Relaxed crystal structures

Bi4Te3 (R-3m), relaxed in vdW-DF3-opt2:
{"group": "R-3m", "cell": {"a": 4.475, "c": 41.878}, "sites": [["Bi", "6c", 0, 0, 0.1467], ["Bi", "6c", 0, 0, 0.2858], ["Te", "3a", 0, 0, 0], ["Te", "6c", 0, 0, 0.422]]}

Na5Sn2 (R-3m), relaxed in r2SCAN+rVV10:
{"group": "R-3m", "cell": {"a": 5.385, "c": 22.117}, "sites": [["Na", "3a", 0, 0, 0], ["Na", "6c", 0, 0, 0.1454], ["Na", "6c", 0, 0, 0.2875], ["Sn", "6c", 0, 0, 0.4328]]}

K5Sn2 (R-3m), relaxed in r2SCAN+rVV10:
{"group": "R-3m", "cell": {"a": 6.138, "c": 24.342}, "sites": [["K", "3a", 0, 0, 0], ["K", "6c", 0, 0, 0.1519], ["K", "6c", 0, 0, 0.2918], ["Sn", "6c", 0, 0, 0.4384]]}

Na5Ge2 (R-3m), relaxed in r2SCAN+rVV10:
{"group": "R-3m", "cell": {"a": 5.163, "c": 20.879}, "sites": [["Na", "3a", 0, 0, 0], ["Na", "6c", 0, 0, 0.1464], ["Na", "6c", 0, 0, 0.2897], ["Ge", "6c", 0, 0, 0.4376]]}
